Relaxed surfaces of CuSi2P3 (P31)

Miller indices refer to the conventional cell with roughly a = 6.4 Å, c = 9.1 Å. A slab's termination, or an adsorbate's site, needn't be the most stable one. Unless it was free, the lattice is the bulk crystal's, which may come from another functional.

A (10-10) slab (6 Cu, 18 P and 12 Si atoms), relaxed in r2SCAN+rVV10 with the first 12 atoms held:
36
Lattice="6.3815 0 0 0 9.0467 0 0 0 23.4232" pbc="T T F"
P 3.207 2.232 10.817
Si 5.28 3 10.766
P 5.31 5.292 10.764
Si 1.067 6.016 10.827
P 1.049 8.307 10.803
Cu 3.178 9.04 10.784
P 0.015 2.287 12.634
Cu 2.133 3.009 12.638
P 2.147 5.248 12.596
Cu 4.261 6.025 12.616
P 4.218 8.263 12.625
Si 6.273 9.04 12.643
P 5.039 5.428 6.723
P 3.132 2.311 7.078
P 1.041 8.322 7.07
Cu 5.111 3.342 7.518
Cu 0.638 6.114 7.501
Si 2.873 0.247 7.798
Si 4.356 5.911 8.705
P 2.132 5.308 8.937
Si 0.05 9.035 8.898
P 0.048 2.275 8.967
Si 2.229 3.017 8.985
P 4.326 8.199 9.021
P 5.438 5.178 14.33
P 3.316 2.171 14.398
Si 1.136 6.072 14.367
P 1.075 8.338 14.464
Si 3.284 8.941 14.522
Si 5.451 2.922 14.606
Si 1.791 3.224 15.527
Si 3.997 6.263 15.549
Cu 6.078 0.2 15.924
P 2.126 5.306 16.265
P 0.025 2.332 16.493
P 4.145 8.251 16.453

A (0001) slab (12 Cu, 36 P and 24 Si atoms), relaxed in r2SCAN+rVV10 with the first 24 atoms held:
72
Lattice="6.3815 0 0 0 11.053 0 0 0 29.995" pbc="T T F"
P 2.119 1.249 13.145
P 2.147 4.943 13.101
P 5.31 6.776 13.145
P 5.338 10.469 13.101
P 5.317 3.087 13.156
P 2.126 8.614 13.156
Si 4.257 1.186 13.869
Si 1.104 3.172 13.878
Cu 4.261 4.923 13.878
Si 1.067 6.713 13.869
Si 4.294 8.699 13.878
Cu 1.071 10.449 13.878
P 4.218 4.914 16.117
P 1.027 10.441 16.117
P 4.24 1.21 16.161
P 1.049 3.061 16.172
P 1.049 6.737 16.161
P 4.24 8.587 16.172
Cu 6.369 1.229 16.894
Si 3.226 3.094 16.885
Si 6.273 4.896 16.893
Cu 3.178 6.756 16.894
Si 0.035 8.62 16.885
Si 3.082 10.423 16.893
P 4.03 4.323 6.915
P 0.839 9.85 6.915
P 3.892 0.717 6.966
P 0.701 6.244 6.966
Cu 6.041 0.583 7.663
Cu 2.85 6.109 7.663
P 0.763 2.513 7.902
Si 3.116 2.565 7.938
P 3.954 8.039 7.902
Si 6.307 8.091 7.938
Si 5.987 4.567 7.95
Si 2.796 10.094 7.95
P 0.127 1.39 9.886
P 3.317 6.916 9.886
P 3.255 3.085 10.172
P 6.364 4.936 10.185
P 0.065 8.612 10.172
P 3.173 10.463 10.185
Cu 2.177 5 10.777
Cu 5.368 10.527 10.777
Si 2.16 1.297 10.888
Si 5.384 3.06 10.901
Si 5.351 6.823 10.888
Si 2.193 8.587 10.901
P 3.161 3.075 19.147
P 6.351 8.601 19.147
P 6.346 1.116 19.187
P 0.03 4.883 19.173
P 3.155 6.643 19.187
P 3.221 10.409 19.173
Si 5.332 2.985 19.845
Si 2.141 8.512 19.845
Si 2.097 1.222 19.893
Si 5.287 6.748 19.893
Cu 2.08 4.846 20.231
Cu 5.27 10.372 20.231
P 2.303 1.513 22.146
P 5.339 3.277 22.074
Si 1.187 3.452 22.123
P 5.493 7.039 22.146
P 2.148 8.803 22.074
Si 4.377 8.978 22.123
Cu 4.338 5.195 22.456
Cu 1.147 10.722 22.456
P 2.169 5.297 22.555
P 5.359 10.823 22.555
Si 4.284 1.629 23.339
Si 1.093 7.155 23.339

A (10-11) slab (9 Cu, 27 P and 18 Si atoms), relaxed in r2SCAN+rVV10 with the first 18 atoms held:
54
Lattice="6.3815 0 0 3.1907 10.6012 0 0 0 27.1784" pbc="T T F"
P 2.147 1.293 11.786
P 6.404 8.38 11.838
P 7.431 4.839 11.85
Cu 4.261 1.946 12.208
Cu 3.178 5.475 12.216
Si 8.577 8.963 12.29
P 5.317 0.373 13.398
P 4.218 3.852 13.382
P 3.207 7.367 13.412
Si 1.104 1.033 13.702
Si 6.273 4.505 13.803
Si 5.28 8.049 13.769
P 1.049 2.932 14.993
P 6.397 6.467 14.991
P 5.31 10.006 14.961
Si 3.226 3.558 15.336
Cu 2.133 7.081 15.371
Si 7.448 10.591 15.392
P 4.973 4.862 7.01
P 0.236 0.464 7.074
P 4.333 6.99 7.069
Cu 6.024 8.23 7.837
Cu 7.034 4.595 7.879
Si 1.96 1.049 8.204
P 6.675 10.197 8.527
P 7.452 6.679 8.627
P 2.171 3.235 8.757
Si 5.53 0.36 8.949
Si 4.363 3.998 8.968
Si 3.21 7.282 9.014
P 5.304 2.281 10.227
P 3.255 9.288 10.247
P 4.246 5.787 10.367
Cu 5.411 10.018 10.482
Si 6.418 6.431 10.603
Si 1.044 2.888 10.704
P 8.462 8.981 16.524
P 4.259 1.95 16.567
P 3.19 5.474 16.569
Cu 6.367 2.643 16.945
Cu 4.15 9.785 16.925
Si 5.354 6.061 16.965
P 5.221 8.062 17.977
P 1.125 1.129 18.13
P 6.505 4.568 18.108
Si 7.35 8.604 18.43
Si 3.243 1.631 18.612
Si 2.24 5.1 18.616
Si 3.278 10.213 19.257
Cu 4.963 4.18 19.543
P 8.456 7.086 19.731
P 7.466 10.485 19.741
P 2.987 3.44 19.979
Si 4.12 8.104 20.014
